Relaxed surfaces of BiCdSe2Br (Pnma)

Miller indices refer to the conventional cell with roughly a = 10.0 Å, b = 4.1 Å, c = 13.1 Å. A slab's termination, or an adsorbate's site, needn't be the most stable one. Unless it was free, the lattice is the bulk crystal's, which may come from another functional.

A (101) slab (8 Bi, 8 Br, 8 Cd and 16 Se atoms), relaxed in r2SCAN+rVV10:
40
Lattice="4.0709 0 0 0 16.2535 0 0 0 29.79" pbc="T T F"
Br 3.053 3.926 7.167
Se 1.018 0.12 7.332
Br 1.018 12.304 7.922
Cd 1.018 2.565 8.421
Cd 3.053 10.814 8.994
Bi 3.053 15.384 8.976
Se 1.018 8.898 9.475
Bi 3.053 6.404 9.635
Se 3.053 1.47 10.305
Se 1.018 4.646 10.351
Se 1.018 14.642 11.338
Se 3.053 11.362 11.602
Se 3.053 7.193 12.227
Bi 1.018 9.482 12.189
Bi 1.018 0.846 12.491
Cd 1.018 5.314 13.053
Cd 3.053 13.649 13.071
Br 3.053 3.51 13.45
Se 3.053 16.073 14.21
Br 1.018 12.685 14.759
Br 3.053 9.585 15.031
Se 1.018 6.196 15.58
Br 1.018 2.506 16.34
Cd 3.053 0.702 16.737
Cd 1.018 8.621 16.719
Bi 3.053 5.17 17.299
Bi 3.053 12.788 17.601
Se 1.018 15.077 17.563
Se 1.018 10.908 18.188
Se 3.053 7.627 18.452
Se 3.053 1.37 19.439
Se 1.018 4.546 19.485
Bi 1.018 15.866 20.155
Se 3.053 13.372 20.315
Bi 1.018 6.886 20.814
Cd 1.018 11.456 20.796
Cd 3.053 3.451 21.369
Br 3.053 9.965 21.868
Se 3.053 5.897 22.458
Br 1.018 2.09 22.623

A (100) slab (8 Bi, 8 Br, 8 Cd and 16 Se atoms), relaxed in r2SCAN+rVV10:
40
Lattice="4.0709 0 0 0 12.8994 0 0 0 34.243" pbc="T T F"
Se 1.018 2.158 6.798
Bi 3.053 0.461 7.581
Br 3.053 5.158 8.544
Se 1.018 11.281 8.99
Cd 1.018 3.542 9.187
Cd 3.053 9.562 9.856
Se 3.053 1.515 10.035
Br 1.018 7.753 10.096
Bi 1.018 12.594 11.414
Se 1.018 4.198 11.922
Se 3.053 10.777 12.214
Bi 3.053 6.042 12.553
Br 3.053 1.285 13.756
Se 1.018 7.936 14.026
Cd 1.018 3.037 14.446
Cd 3.053 9.819 14.743
Se 3.053 4.93 15.036
Br 1.018 11.567 15.482
Bi 1.018 6.772 16.498
Se 1.018 2.16 17.066
Se 3.053 8.61 17.177
Bi 3.053 0.323 17.745
Br 3.053 5.117 18.761
Se 1.018 11.38 19.206
Cd 1.018 3.369 19.5
Cd 3.053 9.486 19.797
Se 3.053 1.486 20.217
Br 1.018 7.735 20.487
Bi 1.018 12.492 21.69
Se 1.018 4.327 22.029
Se 3.053 10.648 22.321
Bi 3.053 6.144 22.829
Br 3.053 1.303 24.147
Se 1.018 7.964 24.208
Cd 1.018 3.113 24.387
Cd 3.053 9.992 25.056
Se 3.053 4.831 25.253
Br 1.018 11.607 25.699
Bi 1.018 6.911 26.662
Se 3.053 8.608 27.445

A (201) slab (12 Bi, 12 Br, 12 Cd and 24 Se atoms), relaxed in r2SCAN+rVV10 with the first 32 atoms held:
60
Lattice="4.0709 0 0 0 27.6289 0 0 0 30.7784" pbc="T T F"
Se 1.018 16.741 11.847
Bi 1.018 0.387 12.238
Br 3.053 20.11 12.38
Br 1.018 23.103 12.885
Bi 3.053 15.197 13.027
Se 3.053 26.472 13.418
Se 3.053 6.61 13.648
Cd 1.018 18.74 13.656
Br 3.053 2.714 13.753
Cd 1.018 4.586 13.786
Se 3.053 10.72 14.161
Bi 1.018 8.784 14.315
Se 3.053 17.142 14.907
Se 1.018 14.026 14.975
Bi 3.053 22.384 15.567
Se 1.018 20.448 15.721
Br 1.018 0.825 16.129
Cd 3.053 26.582 16.095
Cd 3.053 12.428 16.225
Se 1.018 24.558 16.233
Se 1.018 4.696 16.463
Bi 1.018 15.971 16.855
Br 3.053 8.065 16.997
Br 1.018 11.058 17.502
Bi 3.053 3.152 17.643
Se 3.053 14.427 18.035
Cd 1.018 6.695 18.273
Se 3.053 22.194 18.265
Br 3.053 18.298 18.37
Cd 1.018 20.17 18.403
Se 3.053 26.304 18.777
Bi 1.018 24.368 18.932
Se 1.018 1.19 7.015
Br 3.053 4.825 7.795
Bi 3.053 27.445 8.337
Cd 1.018 3.266 8.726
Se 3.053 1.619 10.281
Se 1.018 25.932 10.333
Bi 3.053 6.669 10.947
Br 1.018 12.654 10.874
Se 1.018 4.741 11.074
Se 1.018 8.973 11.508
Cd 3.053 10.978 11.514
Cd 3.053 24.509 11.658
Se 3.053 5.108 19.533
Se 1.018 1.868 19.571
Se 1.018 8.374 20.335
Bi 3.053 10.364 20.348
Cd 3.053 14.78 20.771
Se 1.018 12.561 20.854
Br 1.018 16.542 20.87
Cd 3.053 0.255 21.104
Bi 1.018 3.703 21.54
Br 1.018 26.228 21.966
Se 3.053 2.278 22.833
Cd 1.018 8.091 22.978
Se 3.053 10.053 23.074
Br 3.053 6.332 23.533
Bi 1.018 12.567 23.519
Se 3.053 14.433 23.528

A (101) slab (12 Bi, 12 Br, 12 Cd and 24 Se atoms), relaxed in r2SCAN+rVV10 with the first 24 atoms held:
60
Lattice="4.0709 0 0 0 16.2535 0 0 0 37.6379" pbc="T T F"
Se 3.053 16.023 14.266
Br 1.018 12.641 14.712
Br 3.053 9.629 15.078
Se 1.018 6.246 15.524
Br 1.018 2.44 16.302
Cd 1.018 8.677 16.691
Cd 3.053 0.635 16.802
Bi 3.053 5.101 17.093
Bi 3.053 12.714 17.487
Se 1.018 14.987 17.509
Se 1.018 10.901 18.185
Se 3.053 7.5 18.344
Se 1.018 4.532 19.294
Se 3.053 1.131 19.452
Se 3.053 13.298 20.129
Bi 1.018 15.572 20.15
Bi 1.018 6.931 20.544
Cd 1.018 11.397 20.836
Cd 3.053 3.355 20.947
Br 3.053 9.592 21.336
Se 3.053 5.786 22.114
Br 1.018 2.404 22.56
Br 3.053 15.645 22.926
Se 1.018 12.262 23.372
Br 3.053 3.911 7.188
Se 1.018 0.113 7.356
Br 1.018 12.307 7.891
Cd 1.018 2.545 8.453
Cd 3.053 10.816 8.95
Bi 3.053 15.389 9.008
Se 1.018 8.898 9.446
Bi 3.053 6.408 9.609
Se 1.018 4.655 10.335
Se 3.053 1.468 10.35
Se 1.018 14.637 11.353
Se 3.053 11.365 11.558
Se 3.053 7.208 12.2
Bi 1.018 9.497 12.152
Bi 1.018 0.813 12.561
Cd 1.018 5.321 13.006
Cd 3.053 13.629 13.068
Br 3.053 3.531 13.461
Br 1.018 8.501 24.177
Cd 3.053 6.711 24.632
Cd 1.018 14.656 24.57
Bi 3.053 11.22 25.077
Se 1.018 4.824 25.438
Bi 3.053 2.536 25.486
Se 1.018 0.667 26.08
Se 3.053 13.649 26.284
Se 3.053 7.377 27.303
Se 1.018 10.565 27.288
Bi 1.018 5.624 28.029
Se 3.053 3.134 28.192
Bi 1.018 12.897 28.63
Cd 1.018 1.216 28.687
Cd 3.053 9.487 29.185
Br 3.053 15.979 29.747
Se 3.053 11.919 30.281
Br 1.018 8.121 30.45
